Relaxed structures from a DFT study of interstitial H in amorphous Ga2O3

They can include metastable forms and reference structures, such as a clean host or a free molecule. Learned potentials proposed many of the starting structures, and made any amorphous part.

A periodic cell (Ga72HO108, charge +1), relaxed in r2SCAN:
181
Lattice="12.8044 0 0 0 12.8044 0 0 0 12.8044" pbc="T T T"
O 8.536 9.375 0.04
Ga 7.928 1.859 0.147
Ga 2.725 6.435 0.067
O 0.11 11.822 0.091
O 6.143 1.314 0.232
Ga 0.251 2.795 0.187
O 10.246 12.065 0.151
O 5.261 11.047 0.434
O 11.393 2.035 0.53
Ga 1.831 12.662 0.519
O 11.828 8.852 0.705
O 3.655 2.603 0.846
O 4.447 6.223 0.777
Ga 8.698 11.138 0.755
Ga 11.623 0.204 0.871
Ga 9.969 8.649 1.045
Ga 7.251 4.99 1.141
O 3.958 8.885 1.095
H 3.041 8.578 1.226
Ga 12.649 7.294 1.283
O 2.432 11.014 1.305
O 1.714 7.323 1.372
Ga 5.306 2.275 1.616
O 1.016 3.489 1.688
O 8.431 1.653 1.931
O 6.808 6.626 1.859
Ga 5.066 7.572 1.958
O 7.394 11.723 2.037
O 1.923 0.779 2.136
O 5.931 3.995 2.071
O 9.721 10.213 2.124
Ga 5.856 10.731 2.162
O 8.87 4.652 2.274
O 11.721 5.911 2.336
Ga 2.429 2.525 2.55
O 6.276 8.985 2.56
O 12.076 0.219 2.667
O 9.449 7.643 2.673
Ga 0.232 4.691 2.813
O 5.658 1.149 3.023
Ga 7.641 7.803 2.964
Ga 2.917 10.677 2.985
Ga 8.953 3.004 3.08
Ga 10.021 5.928 3.062
Ga 7.531 0.447 3.176
Ga 4.741 4.852 3.273
O 0.062 8.352 3.291
O 4.582 11.387 3.347
Ga 1.756 7.641 3.396
O 3.475 3.634 3.469
O 1.548 5.803 3.514
O 4.547 6.717 3.579
Ga 0.904 0.333 3.735
O 3.053 8.936 3.667
Ga 9.565 10.732 3.834
O 9.325 12.569 3.756
Ga 10.9 0.648 4.031
O 10.308 2.399 4.249
O 1.74 11.497 4.156
O 0.036 3.713 4.298
O 7.733 2.378 4.404
Ga 4.969 0.018 4.528
O 1.889 1.735 4.46
O 10.007 5.224 4.743
O 7.426 7.245 4.729
O 5.79 4.468 4.839
Ga 12.252 9.203 4.773
O 6.785 12.487 4.753
O 11.022 10.594 4.948
O 8.247 10.144 5.037
Ga 3.979 8.085 5.144
O 12.323 0.333 5.174
Ga 1.315 5.625 5.331
Ga 6.106 2.725 5.366
Ga 11.525 3.851 5.537
O 2.121 7.308 5.548
O 5.537 9.289 5.505
O 4.772 1.527 5.639
Ga 6.315 6.004 5.628
Ga 7.28 8.768 5.806
Ga 8.857 2.143 5.936
O 10.954 8.292 5.881
Ga 2.114 10.93 5.881
Ga 1.609 2.677 6.002
O 12.403 5.608 6.007
O 0.751 9.577 6.014
Ga 7.767 11.739 6.113
O 3.927 11.94 6.119
O 4.879 6.867 6.349
O 8.984 0.398 6.44
O 2.22 4.458 6.378
Ga 9.174 5.167 6.379
O 3.214 9.47 6.526
O 9.949 3.479 6.631
O 12.676 2.857 6.763
Ga 10.489 9.863 6.845
O 7.253 2.722 6.876
Ga 11.607 6.951 6.92
Ga 4.886 10.314 6.936
Ga 12.381 12.502 6.876
O 7.528 5.632 6.959
O 1.35 12.037 7.173
Ga 3.975 0.701 7.277
Ga 1.679 8.409 7.285
O 6.33 11.427 7.34
O 2.6 1.944 7.435
O 7.771 8.319 7.517
O 8.966 10.918 7.455
O 11.729 10.98 7.645
O 10.198 6.044 7.658
O 11.222 0.747 7.911
O 0.051 7.649 8.042
Ga 2.526 5.218 8.07
Ga 4.659 7.348 8.122
O 2.845 7.017 8.218
Ga 9.568 12.666 8.215
O 5.421 0.991 8.426
Ga 12.03 2.346 8.415
O 3.909 4.072 8.54
O 5.089 9.076 8.488
Ga 6.915 2.077 8.56
Ga 7.664 6.709 8.648
O 10.371 9.149 8.671
Ga 8.504 9.493 8.901
Ga 1.765 11.33 8.894
O 7.987 0.588 9.015
O 1.849 9.47 8.957
O 3.241 12.433 8.962
Ga 2.33 2.734 9.143
O 5.813 6.282 9.133
Ga 6.509 12.184 9.088
O 1.411 4.443 9.336
Ga 10.294 5.063 9.255
O 0.723 1.763 9.369
O 10.838 3.331 9.381
O 8.495 5.27 9.523
Ga 11.456 10.654 9.488
Ga 5.291 4.488 9.601
Ga 12.344 7.812 9.835
O 7.113 10.489 9.781
O 6.738 3.371 9.856
O 9.947 11.701 9.856
O 8.257 7.941 9.98
O 0.316 11.745 9.969
O 11.346 6.258 10.212
Ga 5.636 9.446 10.293
Ga 3.804 0.356 10.558
O 3.386 2.213 10.625
O 1.073 7.112 10.581
Ga 2.454 8.551 10.577
O 5.527 12.522 10.667
Ga 0.253 0.618 10.756
O 11.995 9.407 10.764
O 11.293 1.001 10.863
O 3.954 9.866 10.852
Ga 0.735 5.254 11.009
Ga 7.937 4.441 11.121
Ga 9.644 0.013 11.319
O 3.522 7.166 11.331
Ga 10.764 2.756 11.361
O 4.833 4.68 11.371
O 9.049 1.786 11.528
O 12.491 3.728 11.521
O 9.832 4.411 11.625
O 6.117 8.237 11.617
Ga 5.273 6.54 11.839
Ga 7.987 7.825 11.818
Ga 3.544 3.498 12.042
Ga 10.793 5.932 12.023
O 7.17 5.989 12.045
O 3.068 12.28 11.984
O 1.767 9.488 12.06
O 2.16 4.774 12.209
O 7.945 12.218 12.178
O 1.137 1.332 12.252
Ga 0.05 10.01 12.366
Ga 6.144 12.381 12.378
Ga 3.497 10.43 12.596
O 7.5 3.625 12.735
O 12.485 6.1 12.653
O 9.61 7.125 12.708

A periodic cell (Ga72HO108, charge +1), relaxed in HSE06:
181
Lattice="12.8044 0 0 0 12.8044 0 0 0 12.8044" pbc="T T T"
O 8.54 9.359 0.039
Ga 2.734 6.441 0.065
O 0.106 11.799 0.123
O 6.164 1.313 0.238
Ga 7.934 1.881 0.158
Ga 0.242 2.777 0.193
O 10.239 12.068 0.164
O 5.265 11.059 0.435
O 11.394 2.02 0.535
Ga 1.824 12.65 0.524
O 11.827 8.832 0.7
O 3.668 2.602 0.836
O 4.453 6.23 0.767
Ga 8.7 11.12 0.751
Ga 11.623 0.194 0.88
Ga 9.968 8.634 1.042
O 3.962 8.879 1.095
Ga 7.253 4.982 1.154
H 3.048 8.585 1.232
Ga 12.65 7.274 1.261
O 2.45 11.017 1.315
O 1.708 7.31 1.372
Ga 5.307 2.266 1.617
O 1.01 3.489 1.685
O 8.424 1.654 1.939
O 6.805 6.616 1.857
Ga 5.064 7.566 1.96
O 7.399 11.708 2.03
O 1.914 0.781 2.135
O 5.933 3.986 2.073
O 9.711 10.192 2.127
Ga 5.857 10.725 2.158
O 8.873 4.64 2.287
O 11.726 5.909 2.323
Ga 2.421 2.525 2.541
O 6.28 8.976 2.546
O 12.075 0.223 2.675
O 9.438 7.62 2.656
Ga 0.231 4.689 2.817
O 5.663 1.127 3.009
Ga 7.637 7.791 2.956
Ga 2.925 10.678 2.996
Ga 8.942 2.995 3.093
Ga 10.03 5.919 3.056
Ga 7.532 0.429 3.163
Ga 4.746 4.843 3.276
O 0.063 8.358 3.31
O 3.485 3.621 3.444
Ga 1.746 7.643 3.391
O 4.592 11.379 3.352
O 1.535 5.805 3.526
O 4.548 6.704 3.57
Ga 0.901 0.335 3.739
O 3.049 8.93 3.661
Ga 9.563 10.724 3.832
O 9.328 12.557 3.752
Ga 10.898 0.642 4.035
O 1.758 11.51 4.166
O 10.279 2.375 4.259
O 12.794 3.712 4.284
O 7.72 2.396 4.413
Ga 4.985 0.017 4.525
O 1.862 1.754 4.455
O 10.019 5.245 4.745
O 7.412 7.256 4.721
O 6.796 12.49 4.748
Ga 12.255 9.203 4.788
O 5.778 4.47 4.852
O 11.012 10.578 4.95
O 8.245 10.149 5.04
Ga 3.97 8.094 5.144
O 12.318 0.314 5.176
Ga 1.324 5.644 5.341
Ga 6.109 2.733 5.384
O 2.126 7.319 5.546
O 5.531 9.291 5.507
O 4.783 1.523 5.635
Ga 11.533 3.877 5.556
Ga 6.312 6.011 5.622
Ga 7.273 8.775 5.797
Ga 8.86 2.149 5.926
O 10.966 8.298 5.904
Ga 2.115 10.935 5.891
Ga 1.607 2.679 6.008
O 12.416 5.619 6.017
O 0.757 9.58 6.021
Ga 7.77 11.747 6.114
O 3.932 11.944 6.128
O 4.883 6.88 6.338
O 8.975 0.41 6.446
O 2.208 4.461 6.383
Ga 9.183 5.18 6.373
O 3.214 9.478 6.525
O 9.949 3.491 6.615
O 12.678 2.866 6.766
O 7.257 2.725 6.884
O 7.538 5.648 6.94
Ga 11.616 6.956 6.933
Ga 10.485 9.87 6.852
Ga 4.888 10.319 6.934
Ga 12.378 12.495 6.88
O 1.345 12.031 7.182
Ga 3.982 0.705 7.275
Ga 1.683 8.419 7.296
O 6.33 11.431 7.338
O 2.606 1.947 7.435
O 7.759 8.324 7.507
O 8.966 10.93 7.451
O 10.213 6.035 7.655
O 11.726 10.979 7.652
O 11.222 0.747 7.906
Ga 2.53 5.211 8.076
Ga 4.655 7.353 8.108
O 0.054 7.662 8.053
O 2.848 7.008 8.201
Ga 9.564 12.672 8.215
O 5.425 0.992 8.421
Ga 12.027 2.344 8.41
O 3.91 4.072 8.543
O 5.077 9.077 8.486
Ga 6.915 2.079 8.562
Ga 7.657 6.713 8.638
O 10.349 9.17 8.673
Ga 8.487 9.496 8.889
Ga 1.762 11.334 8.904
O 7.982 0.591 9.012
O 1.864 9.473 8.967
O 3.229 12.443 8.976
Ga 2.33 2.728 9.145
O 5.811 6.281 9.105
Ga 6.506 12.19 9.086
O 1.425 4.438 9.347
Ga 10.292 5.064 9.256
O 0.718 1.767 9.364
O 10.847 3.337 9.375
O 8.495 5.281 9.515
Ga 11.442 10.651 9.49
Ga 5.293 4.497 9.593
O 6.742 3.386 9.845
Ga 12.364 7.803 9.848
O 7.098 10.489 9.766
O 9.953 11.719 9.856
O 8.243 7.946 9.967
O 0.312 11.749 9.973
O 11.339 6.268 10.203
Ga 5.631 9.443 10.286
Ga 3.8 0.354 10.569
O 3.377 2.212 10.63
O 1.084 7.101 10.59
Ga 2.46 8.56 10.592
Ga 0.244 0.624 10.746
O 5.527 12.537 10.669
O 12.008 9.406 10.755
O 11.288 1.005 10.867
O 3.959 9.867 10.865
Ga 0.747 5.24 11.021
Ga 7.935 4.458 11.114
Ga 9.641 0.009 11.332
O 3.525 7.173 11.334
Ga 10.765 2.755 11.355
O 4.831 4.688 11.358
O 9.054 1.777 11.549
O 12.495 3.719 11.53
O 9.833 4.412 11.599
O 6.12 8.232 11.598
Ga 5.275 6.544 11.839
Ga 7.988 7.824 11.804
Ga 3.553 3.503 12.038
Ga 10.79 5.933 12.005
O 7.168 5.995 12.035
O 3.067 12.281 11.995
O 1.767 9.489 12.07
O 2.174 4.779 12.213
O 7.949 12.181 12.165
O 1.117 1.31 12.256
Ga 0.049 10.001 12.37
Ga 6.158 12.384 12.373
O 12.48 6.09 12.636
Ga 3.505 10.439 12.604
O 7.515 3.643 12.734
O 9.613 7.122 12.69

A periodic cell (Ga72HO108, charge +1), relaxed in r2SCAN:
181
Lattice="12.8044 0 0 0 12.8044 0 0 0 12.8044" pbc="T T T"
O 12.319 6.37 0.034
O 8.504 9.392 0.041
O 0.134 11.803 0.012
Ga 7.998 1.918 0.232
O 10.269 12.148 0.195
O 6.231 1.336 0.319
Ga 2.848 7.671 0.252
O 11.545 2.135 0.392
O 5.372 11.121 0.474
Ga 1.842 12.662 0.459
Ga 11.7 0.311 0.784
O 3.701 2.487 0.811
O 4.298 6.411 0.755
O 11.759 8.96 0.794
Ga 8.733 11.171 0.769
Ga 7.246 5.053 1.135
Ga 9.901 8.657 1.054
O 3.997 8.943 1.071
O 2.411 10.991 1.253
O 1.56 7.498 1.531
Ga 12.525 7.468 1.606
Ga 5.322 2.327 1.665
O 0.989 3.406 1.707
O 6.831 6.721 1.808
Ga 5.096 7.655 1.944
O 8.523 1.708 1.998
O 5.886 4.095 2.015
O 1.964 0.718 2.092
O 7.45 11.806 2.058
O 9.658 10.215 2.163
Ga 5.946 10.775 2.201
O 8.838 4.701 2.312
O 11.717 5.883 2.426
Ga 2.427 2.472 2.515
O 12.107 0.24 2.592
O 6.312 9.038 2.647
O 9.477 7.662 2.733
Ga 0.303 4.692 2.763
Ga 2.948 10.616 2.916
Ga 7.658 7.823 2.995
O 5.751 1.268 3.119
Ga 9.023 3.072 3.144
Ga 10.009 5.934 3.112
Ga 7.598 0.501 3.225
Ga 4.69 4.886 3.249
O 4.584 11.427 3.287
O 3.586 3.507 3.394
O 12.798 8.28 3.416
O 1.622 5.798 3.472
Ga 1.772 7.647 3.453
O 4.587 6.744 3.582
Ga 0.925 0.261 3.668
O 3.06 8.944 3.733
O 9.371 12.616 3.814
Ga 9.564 10.768 3.868
Ga 10.951 0.718 3.956
O 10.522 2.516 4.11
O 1.75 11.426 4.102
O 1.866 1.695 4.385
O 0.185 3.858 4.372
O 7.831 2.387 4.471
Ga 4.987 12.796 4.512
O 7.434 7.221 4.743
O 5.781 4.444 4.797
O 10.001 5.176 4.77
O 6.802 12.466 4.757
Ga 12.188 9.163 4.866
O 10.991 10.566 5.009
O 12.33 0.28 5.112
Ga 4.005 8.038 5.144
O 8.245 10.133 5.062
Ga 6.074 2.69 5.287
Ga 1.225 5.519 5.264
Ga 11.505 3.784 5.466
O 5.543 9.246 5.543
O 4.763 1.476 5.629
Ga 6.317 5.961 5.618
O 2.092 7.227 5.553
Ga 7.291 8.739 5.827
Ga 2.116 10.855 5.829
Ga 1.584 2.628 5.927
O 10.915 8.251 5.969
O 0.747 9.515 6.029
Ga 8.741 2.11 6.105
O 12.374 5.566 6.085
Ga 7.743 11.7 6.143
O 3.928 11.87 6.091
O 2.278 4.383 6.231
Ga 9.179 5.119 6.414
O 4.875 6.814 6.359
O 8.935 0.361 6.497
O 3.205 9.405 6.535
O 9.926 3.409 6.619
O 12.651 2.782 6.695
Ga 12.338 12.447 6.814
O 7.137 2.699 6.91
Ga 10.449 9.832 6.904
O 7.521 5.599 6.952
Ga 11.59 6.901 6.997
Ga 4.862 10.276 6.953
O 1.326 11.995 7.092
Ga 3.98 0.634 7.236
Ga 1.678 8.305 7.248
O 2.584 1.858 7.355
O 6.314 11.374 7.36
O 7.758 8.292 7.545
O 8.944 10.886 7.499
O 10.164 5.999 7.706
O 11.729 10.935 7.659
O 11.211 0.705 7.877
Ga 2.666 5.121 7.871
Ga 4.646 7.319 8.128
O 0.056 7.608 8.105
O 2.837 6.928 8.207
Ga 9.566 12.63 8.254
O 5.399 0.91 8.417
Ga 12.007 2.321 8.368
O 4.017 3.991 8.412
O 5.02 9.051 8.545
Ga 6.84 2.043 8.605
Ga 7.641 6.675 8.657
O 10.357 9.127 8.73
Ga 1.721 11.328 8.804
Ga 8.497 9.446 8.949
O 1.862 9.454 8.928
O 3.242 12.35 8.914
O 7.978 0.577 9.043
Ga 2.373 2.611 9.053
O 1.486 4.317 9.077
O 5.792 6.26 9.135
Ga 6.524 12.145 9.096
O 0.707 1.754 9.345
Ga 10.227 5.031 9.33
O 10.836 3.316 9.354
O 8.403 5.192 9.496
Ga 11.464 10.607 9.512
Ga 5.275 4.473 9.589
O 7.116 10.458 9.797
O 6.67 3.309 9.927
Ga 12.316 7.721 9.883
O 0.32 11.709 9.935
O 9.964 11.672 9.884
O 8.193 7.902 10.017
O 11.053 6.412 10.251
Ga 5.659 9.421 10.319
Ga 3.83 0.269 10.506
O 3.468 2.114 10.504
Ga 2.605 8.758 10.479
Ga 0.229 0.584 10.713
Ga 0.947 4.965 10.732
O 5.571 12.526 10.679
O 11.275 0.998 10.806
O 0.869 6.806 10.76
O 12.074 9.36 10.776
O 4.006 9.994 10.903
Ga 7.873 4.419 11.129
Ga 9.649 0.015 11.331
O 4.69 4.693 11.321
O 3.435 7.293 11.268
Ga 10.778 2.753 11.399
O 12.332 3.958 11.483
O 9.065 1.788 11.583
O 9.774 4.415 11.576
O 6.048 8.206 11.644
Ga 5.131 6.501 11.864
Ga 7.91 7.792 11.862
Ga 3.569 3.346 11.995
O 1.945 4.136 12.043
Ga 10.711 5.936 12.03
O 7.067 5.956 12.038
O 3.125 12.267 11.989
H 0.131 6.673 12.085
O 1.761 9.23 12.106
O 7.987 12.163 12.14
O 1.141 1.307 12.172
Ga 0.065 9.965 12.407
Ga 6.216 12.454 12.38
Ga 3.672 10.499 12.706
Ga 0.475 2.97 12.78
O 7.522 3.65 12.781
O 9.503 7.084 12.794

A periodic cell (Ga72HO108, charge +1), relaxed in HSE06:
181
Lattice="12.8044 0 0 0 12.8044 0 0 0 12.8044" pbc="T T T"
O 12.296 6.337 0.047
O 8.502 9.38 0.05
O 0.133 11.774 0.045
Ga 2.841 7.689 0.233
O 10.268 12.142 0.199
O 6.252 1.351 0.326
Ga 8.007 1.943 0.255
O 11.552 2.111 0.394
O 5.391 11.149 0.489
Ga 1.837 12.645 0.46
O 4.286 6.425 0.731
Ga 11.701 0.293 0.792
O 3.712 2.476 0.787
O 11.751 8.931 0.78
Ga 8.738 11.156 0.767
Ga 7.247 5.053 1.145
Ga 9.894 8.645 1.057
O 4.005 8.944 1.051
O 2.439 10.994 1.264
O 1.56 7.488 1.52
Ga 12.528 7.457 1.603
Ga 5.308 2.326 1.68
O 0.986 3.409 1.708
O 6.819 6.715 1.801
Ga 5.084 7.648 1.934
O 8.52 1.715 2.019
O 5.899 4.089 2.021
O 1.947 0.717 2.087
O 7.47 11.784 2.067
O 9.667 10.204 2.164
Ga 5.954 10.773 2.208
O 8.835 4.699 2.337
O 11.718 5.89 2.44
Ga 2.414 2.465 2.509
O 12.101 0.243 2.601
O 6.306 9.03 2.633
O 9.456 7.647 2.723
Ga 0.298 4.693 2.764
Ga 2.956 10.623 2.931
Ga 7.643 7.812 2.988
O 5.757 1.222 3.087
Ga 10.011 5.932 3.119
Ga 7.599 0.487 3.215
Ga 9.007 3.074 3.171
O 3.645 3.45 3.34
Ga 4.7 4.874 3.254
O 4.596 11.415 3.303
Ga 1.775 7.641 3.44
O 0.004 8.284 3.413
O 1.618 5.795 3.472
O 4.576 6.728 3.563
Ga 0.918 0.261 3.669
O 3.063 8.937 3.718
O 9.375 12.612 3.821
Ga 9.564 10.765 3.864
Ga 10.948 0.721 3.962
O 10.506 2.512 4.125
O 1.766 11.439 4.113
O 1.835 1.718 4.372
O 0.165 3.878 4.373
Ga 5.009 0.003 4.5
O 7.811 2.413 4.496
O 7.417 7.233 4.737
O 5.764 4.454 4.82
O 10.009 5.188 4.781
O 6.814 12.471 4.756
Ga 12.195 9.153 4.87
O 10.986 10.542 5.004
O 12.324 0.266 5.113
Ga 3.997 8.047 5.142
O 8.244 10.139 5.063
Ga 6.076 2.715 5.339
Ga 1.217 5.53 5.264
Ga 11.498 3.796 5.472
O 2.092 7.233 5.541
O 5.538 9.252 5.542
O 4.779 1.477 5.624
Ga 6.317 5.974 5.622
Ga 7.284 8.749 5.819
Ga 2.115 10.86 5.838
Ga 1.572 2.634 5.926
O 10.938 8.252 5.989
O 0.754 9.514 6.03
Ga 8.734 2.122 6.115
O 12.38 5.575 6.098
Ga 7.747 11.709 6.144
O 3.931 11.876 6.104
O 2.263 4.384 6.224
O 4.88 6.835 6.35
Ga 9.192 5.133 6.424
O 8.919 0.379 6.51
O 3.206 9.409 6.527
O 9.92 3.42 6.615
O 12.643 2.784 6.691
Ga 12.333 12.443 6.816
O 7.139 2.711 6.939
O 7.534 5.617 6.94
Ga 10.451 9.838 6.9
Ga 4.864 10.284 6.946
Ga 11.602 6.905 7.02
O 1.318 11.992 7.096
Ga 3.987 0.639 7.231
Ga 1.685 8.307 7.248
O 2.59 1.862 7.343
O 6.317 11.376 7.359
O 7.746 8.3 7.537
O 8.949 10.899 7.488
O 10.18 5.995 7.716
O 11.729 10.934 7.66
O 11.205 0.702 7.87
Ga 2.678 5.106 7.865
Ga 4.638 7.327 8.118
O 0.068 7.616 8.124
O 2.838 6.916 8.18
Ga 9.561 12.633 8.257
O 5.403 0.909 8.412
Ga 11.993 2.32 8.359
O 4.045 4.001 8.383
O 5.003 9.057 8.546
Ga 6.836 2.044 8.626
Ga 7.635 6.684 8.653
O 10.335 9.146 8.721
Ga 1.713 11.34 8.807
O 1.887 9.471 8.93
Ga 8.486 9.451 8.934
O 3.224 12.37 8.928
O 7.973 0.581 9.048
Ga 2.362 2.587 9.046
O 1.515 4.298 9.082
O 5.789 6.27 9.115
Ga 6.523 12.151 9.095
O 0.694 1.744 9.326
O 10.84 3.323 9.345
Ga 10.223 5.033 9.345
O 8.401 5.208 9.493
Ga 11.45 10.595 9.508
Ga 5.276 4.487 9.578
O 7.11 10.462 9.781
O 6.671 3.328 9.928
Ga 12.352 7.695 9.909
O 0.312 11.707 9.939
O 9.969 11.682 9.884
O 8.18 7.914 10.008
O 11.049 6.423 10.253
Ga 5.666 9.421 10.31
Ga 3.831 0.267 10.516
O 3.463 2.11 10.491
Ga 2.641 8.819 10.485
Ga 0.213 0.586 10.697
Ga 0.946 4.919 10.733
O 5.578 12.549 10.682
O 11.265 0.998 10.803
O 0.856 6.745 10.796
O 12.085 9.35 10.762
O 4.035 10.027 10.92
Ga 7.87 4.439 11.125
O 3.438 7.329 11.248
Ga 9.646 0.01 11.341
O 4.669 4.706 11.299
Ga 10.778 2.745 11.401
O 12.338 3.914 11.478
O 9.78 4.42 11.543
O 9.074 1.78 11.614
O 6.048 8.205 11.626
Ga 5.121 6.51 11.852
Ga 7.903 7.793 11.852
Ga 3.573 3.342 11.982
O 1.94 4.097 12.042
Ga 10.694 5.947 12.023
O 7.052 5.959 12.027
O 3.137 12.274 12.005
H 0.12 6.608 12.102
O 1.754 9.227 12.1
O 7.991 12.141 12.138
O 1.123 1.276 12.166
Ga 0.058 9.951 12.403
Ga 6.233 12.475 12.38
Ga 3.707 10.521 12.726
Ga 0.474 2.94 12.785
O 7.56 3.674 12.786
O 9.486 7.082 12.786

A periodic cell (Ga72HO108, charge -1), relaxed in r2SCAN:
181
Lattice="12.8044 0 0 0 12.8044 0 0 0 12.8044" pbc="T T T"
O 8.5 9.357 0.067
O 0.136 11.776 0.062
Ga 8.001 1.913 0.204
O 10.273 12.11 0.168
O 6.238 1.321 0.261
O 11.554 2.038 0.346
Ga 2.885 7.621 0.279
O 5.345 11.097 0.45
Ga 1.854 12.655 0.476
O 11.782 8.823 0.692
Ga 11.686 0.255 0.831
O 3.665 2.507 0.827
O 4.328 6.38 0.8
Ga 8.73 11.154 0.766
Ga 9.93 8.624 1.052
O 3.99 8.922 1.083
Ga 7.24 5.005 1.2
Ga 12.574 7.23 1.22
O 2.432 10.994 1.251
O 1.554 7.424 1.499
Ga 5.316 2.277 1.604
O 0.921 3.387 1.732
O 6.807 6.701 1.81
O 8.613 1.692 1.935
O 5.82 4.051 1.998
Ga 5.09 7.649 1.98
O 7.456 11.827 2.037
O 1.95 0.74 2.107
O 9.729 10.215 2.129
Ga 5.945 10.8 2.189
H 11.02 3.481 2.289
O 11.688 5.942 2.326
O 8.749 4.72 2.356
Ga 2.403 2.511 2.516
O 6.318 9.049 2.63
O 12.083 0.245 2.651
O 9.446 7.667 2.703
Ga 9.593 3.041 2.763
Ga 0.152 4.643 2.79
Ga 2.942 10.575 2.912
O 5.666 1.157 3.006
Ga 7.64 7.81 2.982
Ga 9.988 5.93 3.061
Ga 7.602 0.591 3.249
Ga 4.676 4.862 3.254
O 4.572 11.371 3.301
O 3.403 3.653 3.448
Ga 1.617 7.67 3.416
O 12.746 8.401 3.375
O 1.445 5.822 3.504
O 4.608 6.728 3.615
Ga 0.939 0.28 3.69
O 3.002 8.887 3.697
Ga 9.521 10.714 3.842
O 9.34 12.551 3.795
Ga 10.942 0.558 4.088
O 1.779 11.445 4.099
O 1.865 1.712 4.428
O 7.718 2.243 4.378
O 10.338 2.284 4.441
O 0.084 3.815 4.4
Ga 4.973 12.797 4.483
O 7.415 7.215 4.732
O 6.77 12.405 4.705
O 5.759 4.42 4.8
O 10.054 5.244 4.755
Ga 12.184 9.234 4.84
O 10.951 10.614 5.003
Ga 3.933 8.021 5.137
O 8.225 10.108 5.054
O 12.392 0.216 5.164
Ga 6.142 2.673 5.315
Ga 1.202 5.542 5.299
O 5.511 9.236 5.519
O 4.776 1.489 5.607
Ga 11.498 3.798 5.587
Ga 6.268 5.962 5.584
O 2.046 7.251 5.582
Ga 7.255 8.731 5.814
Ga 2.118 10.902 5.84
Ga 8.87 2.119 5.86
O 10.885 8.294 5.919
Ga 1.597 2.647 5.978
O 0.73 9.59 6.024
Ga 7.735 11.723 6.109
O 3.921 11.902 6.095
O 12.371 5.546 6.171
O 2.215 4.425 6.328
Ga 9.134 5.159 6.345
O 4.838 6.814 6.347
O 8.924 0.379 6.468
O 3.189 9.431 6.513
O 9.901 3.489 6.649
O 12.665 2.775 6.758
O 7.25 2.723 6.862
O 7.482 5.62 6.926
Ga 11.536 6.937 6.944
Ga 10.433 9.853 6.889
Ga 4.858 10.282 6.928
Ga 12.389 12.449 6.886
Ga 3.992 0.678 7.236
Ga 1.638 8.363 7.242
O 1.365 12.009 7.156
O 6.305 11.392 7.338
O 2.606 1.908 7.407
O 7.742 8.303 7.532
O 8.927 10.897 7.48
O 10.092 6.068 7.663
O 11.727 10.933 7.663
O 11.208 0.706 7.872
Ga 2.538 5.185 8.003
O 12.787 7.7 8.026
Ga 4.639 7.316 8.113
O 2.825 6.991 8.225
Ga 9.546 12.653 8.216
O 5.434 0.963 8.389
Ga 12.005 2.307 8.422
Ga 6.914 2.075 8.537
O 3.934 4.053 8.484
O 5.04 9.049 8.496
Ga 7.639 6.682 8.636
O 10.336 9.138 8.717
O 1.841 9.453 8.924
Ga 8.468 9.467 8.935
Ga 1.778 11.314 8.865
O 3.281 12.369 8.935
O 7.979 0.579 9.036
Ga 2.339 2.71 9.116
O 5.789 6.257 9.121
Ga 6.502 12.17 9.077
Ga 10.23 5.027 9.234
O 0.725 1.737 9.341
O 10.768 3.296 9.32
O 1.439 4.412 9.273
O 8.426 5.227 9.507
Ga 11.456 10.634 9.505
Ga 5.267 4.469 9.602
Ga 12.276 7.775 9.822
O 7.068 10.462 9.781
O 6.694 3.329 9.883
O 9.939 11.67 9.855
O 8.205 7.912 9.999
O 0.337 11.721 9.95
O 11.175 6.322 10.174
Ga 5.593 9.414 10.299
Ga 3.819 0.316 10.53
O 1.03 7.045 10.479
Ga 2.411 8.509 10.465
O 3.445 2.157 10.551
Ga 0.24 0.598 10.729
O 11.272 0.977 10.74
O 5.555 12.541 10.668
O 12.04 9.393 10.765
O 3.917 9.882 10.87
Ga 0.824 5.226 10.998
Ga 7.894 4.437 11.134
Ga 9.652 0 11.313
O 3.454 7.206 11.33
Ga 10.781 2.729 11.364
O 12.383 3.783 11.379
O 4.737 4.673 11.359
O 9.064 1.768 11.554
O 9.783 4.387 11.588
O 6.053 8.203 11.618
Ga 7.921 7.789 11.843
Ga 5.166 6.488 11.901
Ga 3.518 3.42 12.025
Ga 10.755 5.901 11.978
O 7.096 5.967 12.042
O 3.111 12.248 11.973
O 1.763 9.22 12.13
O 7.989 12.123 12.113
O 1.175 1.298 12.18
O 1.922 4.249 12.154
Ga 0.071 9.944 12.4
Ga 6.22 12.414 12.36
O 12.456 6.072 12.592
O 9.572 7.087 12.721
Ga 3.627 10.441 12.651
Ga 0.463 2.952 12.784
O 7.506 3.646 12.776
